Relaxed structures from a DFT study of the Al adatom on Al-terminated L12 Al3Lu(110)

They can include metastable forms and reference structures, such as a clean host or a free molecule. Learned potentials proposed many of the starting structures, and made any amorphous part.

The clean face (11 Al and 3 Lu atoms), relaxed in r2SCAN with the first 6 atoms held:
14
Lattice="4.1599 0 0 0 5.883 0 0 0 24" pbc="T T F"
Al 2.08 1.471 6.5
Al 2.08 4.412 6.5
Lu 0 0 7.971
Al 0 2.942 7.971
Al 2.08 1.471 9.441
Al 2.08 4.412 9.441
Al 0 0 10.938
Lu 0 2.942 10.968
Al 2.08 1.496 12.444
Al 2.08 4.386 12.444
Lu 0 0 13.869
Al 0 2.942 14.145
Al 2.08 1.561 15.264
Al 2.08 4.322 15.264

A slab (66 Al and 18 Lu atoms), relaxed in r2SCAN with the first 36 atoms held:
84
Lattice="12.4798 0 0 0 11.766 0 0 0 24" pbc="T T F"
Al 2.08 1.471 6.5
Al 6.24 1.471 6.5
Al 10.4 1.471 6.5
Al 2.08 4.412 6.5
Al 6.24 4.412 6.5
Al 10.4 4.412 6.5
Al 2.08 7.354 6.5
Al 6.24 7.354 6.5
Al 10.4 7.354 6.5
Al 2.08 10.295 6.5
Al 6.24 10.295 6.5
Al 10.4 10.295 6.5
Lu 0 0 7.971
Lu 4.16 0 7.971
Lu 8.32 0 7.971
Al 0 2.942 7.971
Al 4.16 2.942 7.971
Al 8.32 2.942 7.971
Lu 0 5.883 7.971
Lu 4.16 5.883 7.971
Lu 8.32 5.883 7.971
Al 0 8.825 7.971
Al 4.16 8.825 7.971
Al 8.32 8.825 7.971
Al 2.08 1.471 9.441
Al 6.24 1.471 9.441
Al 10.4 1.471 9.441
Al 2.08 4.412 9.441
Al 6.24 4.412 9.441
Al 10.4 4.412 9.441
Al 2.08 7.354 9.441
Al 6.24 7.354 9.441
Al 10.4 7.354 9.441
Al 2.08 10.295 9.441
Al 6.24 10.295 9.441
Al 10.4 10.295 9.441
Al 0 0 10.939
Al 4.16 0 10.939
Al 8.32 0 10.939
Al 0 5.883 10.939
Al 4.16 5.883 10.939
Al 8.32 5.883 10.939
Lu 0 2.942 10.974
Lu 4.16 2.942 10.974
Lu 8.32 2.942 10.974
Lu 0 8.825 10.974
Lu 4.16 8.825 10.974
Lu 8.32 8.825 10.974
Al 2.08 1.49 12.449
Al 6.24 1.49 12.449
Al 10.4 1.49 12.449
Al 2.08 4.393 12.449
Al 6.24 4.393 12.449
Al 10.4 4.393 12.449
Al 2.08 7.373 12.449
Al 6.24 7.373 12.449
Al 10.4 7.373 12.449
Al 2.08 10.276 12.449
Al 6.24 10.276 12.449
Al 10.4 10.276 12.449
Lu 0 0 13.871
Lu 4.16 0 13.871
Lu 8.32 0 13.871
Lu 0 5.883 13.871
Lu 4.16 5.883 13.871
Lu 8.32 5.883 13.871
Al 0 2.942 14.155
Al 4.16 2.942 14.155
Al 8.32 2.942 14.155
Al 0 8.825 14.155
Al 4.16 8.825 14.155
Al 8.32 8.825 14.155
Al 2.08 1.554 15.276
Al 6.24 1.554 15.276
Al 10.4 1.554 15.276
Al 2.08 4.329 15.276
Al 6.24 4.329 15.276
Al 10.4 4.329 15.276
Al 2.08 7.437 15.276
Al 6.24 7.437 15.276
Al 10.4 7.437 15.276
Al 2.08 10.212 15.276
Al 6.24 10.212 15.276
Al 10.4 10.212 15.276

A slab (67 Al and 18 Lu atoms), relaxed in r2SCAN with the first 36 atoms held:
85
Lattice="12.4798 0 0 0 11.766 0 0 0 24" pbc="T T F"
Al 2.08 1.471 6.5
Al 6.24 1.471 6.5
Al 10.4 1.471 6.5
Al 2.08 4.412 6.5
Al 6.24 4.412 6.5
Al 10.4 4.412 6.5
Al 2.08 7.354 6.5
Al 6.24 7.354 6.5
Al 10.4 7.354 6.5
Al 2.08 10.295 6.5
Al 6.24 10.295 6.5
Al 10.4 10.295 6.5
Lu 0 0 7.971
Lu 4.16 0 7.971
Lu 8.32 0 7.971
Al 0 2.942 7.971
Al 4.16 2.942 7.971
Al 8.32 2.942 7.971
Lu 0 5.883 7.971
Lu 4.16 5.883 7.971
Lu 8.32 5.883 7.971
Al 0 8.825 7.971
Al 4.16 8.825 7.971
Al 8.32 8.825 7.971
Al 2.08 1.471 9.441
Al 6.24 1.471 9.441
Al 10.4 1.471 9.441
Al 2.08 4.412 9.441
Al 6.24 4.412 9.441
Al 10.4 4.412 9.441
Al 2.08 7.354 9.441
Al 6.24 7.354 9.441
Al 10.4 7.354 9.441
Al 2.08 10.295 9.441
Al 6.24 10.295 9.441
Al 10.4 10.295 9.441
Al 8.331 0 10.941
Al 12.468 0 10.941
Lu 4.16 2.942 10.917
Al 4.16 5.891 10.929
Al 8.331 5.883 10.94
Al 12.468 5.883 10.94
Al 4.16 11.759 10.93
Lu -0.001 2.942 10.987
Lu 8.321 2.942 10.987
Lu 0.001 8.825 10.977
Lu 4.16 8.825 10.964
Lu 8.319 8.825 10.977
Al 2.092 1.485 12.423
Al 6.228 1.485 12.423
Al 2.091 4.398 12.422
Al 6.229 4.398 12.422
Al 10.4 4.409 12.45
Al 2.088 7.362 12.444
Al 6.232 7.362 12.444
Al 2.088 10.288 12.446
Al 6.232 10.288 12.446
Al 10.4 1.474 12.451
Al 10.4 7.376 12.458
Al 10.4 10.275 12.459
Al 4.16 2.943 13.767
Lu 0.016 0.005 13.885
Lu 4.16 0.016 13.889
Lu 8.304 0.005 13.885
Lu 0.015 5.88 13.881
Lu 4.16 5.868 13.885
Lu 8.305 5.88 13.881
Al 4.16 8.824 14.126
Al 8.327 8.824 14.143
Al 12.473 8.824 14.143
Al 0.035 2.943 14.165
Al 8.285 2.943 14.165
Al 2.092 1.555 15.329
Al 6.227 1.555 15.329
Al 10.4 1.565 15.282
Al 2.091 4.334 15.329
Al 6.228 4.334 15.329
Al 10.4 4.322 15.28
Al 2.079 7.444 15.273
Al 6.24 7.444 15.273
Al 10.4 7.426 15.272
Al 2.081 10.203 15.276
Al 6.239 10.203 15.276
Al 10.4 10.221 15.273
Al 4.16 2.945 16.416

A slab (67 Al and 18 Lu atoms), relaxed in r2SCAN with the first 36 atoms held:
85
Lattice="12.4798 0 0 0 11.766 0 0 0 24" pbc="T T F"
Al 2.08 1.471 6.5
Al 6.24 1.471 6.5
Al 10.4 1.471 6.5
Al 2.08 4.412 6.5
Al 6.24 4.412 6.5
Al 10.4 4.412 6.5
Al 2.08 7.354 6.5
Al 6.24 7.354 6.5
Al 10.4 7.354 6.5
Al 2.08 10.295 6.5
Al 6.24 10.295 6.5
Al 10.4 10.295 6.5
Lu 0 0 7.971
Lu 4.16 0 7.971
Lu 8.32 0 7.971
Al 0 2.942 7.971
Al 4.16 2.942 7.971
Al 8.32 2.942 7.971
Lu 0 5.883 7.971
Lu 4.16 5.883 7.971
Lu 8.32 5.883 7.971
Al 0 8.825 7.971
Al 4.16 8.825 7.971
Al 8.32 8.825 7.971
Al 2.08 1.471 9.441
Al 6.24 1.471 9.441
Al 10.4 1.471 9.441
Al 2.08 4.412 9.441
Al 6.24 4.412 9.441
Al 10.4 4.412 9.441
Al 2.08 7.354 9.441
Al 6.24 7.354 9.441
Al 10.4 7.354 9.441
Al 2.08 10.295 9.441
Al 6.24 10.295 9.441
Al 10.4 10.295 9.441
Al 4.16 0 10.883
Al 8.336 0 10.944
Al 12.463 0 10.944
Al 4.16 5.883 10.93
Lu 4.16 2.942 10.953
Lu 8.325 2.945 10.982
Lu 12.475 2.945 10.982
Al -0.001 5.883 10.953
Al 8.321 5.883 10.953
Lu 4.16 8.824 10.953
Lu 8.325 8.821 10.982
Lu 12.475 8.821 10.982
Al 2.09 4.402 12.436
Al 6.229 4.402 12.436
Al 2.09 7.364 12.436
Al 6.229 7.364 12.436
Al 2.072 1.503 12.452
Al 6.248 1.502 12.452
Al 10.4 1.486 12.464
Al 10.4 4.396 12.475
Al 10.4 7.37 12.475
Al 2.072 10.263 12.452
Al 6.248 10.263 12.452
Al 10.4 10.28 12.464
Lu 4.16 0 13.722
Lu 0.022 0 13.888
Lu 8.298 0 13.888
Lu 0.031 5.883 13.91
Lu 4.16 5.883 13.876
Lu 8.289 5.883 13.91
Al 4.16 2.927 14.019
Al 4.16 8.839 14.019
Al 0.018 2.925 14.196
Al 8.302 2.925 14.196
Al 0.018 8.84 14.196
Al 8.302 8.84 14.196
Al 10.4 1.538 15.276
Al 2.124 4.275 15.289
Al 6.196 4.275 15.289
Al 10.4 4.328 15.28
Al 10.4 7.437 15.281
Al 2.124 7.491 15.289
Al 6.196 7.491 15.289
Al 10.4 10.227 15.276
Al 2.176 1.51 15.384
Al 6.144 1.51 15.383
Al 2.176 10.255 15.384
Al 6.144 10.255 15.384
Al 4.16 -0.001 16.771
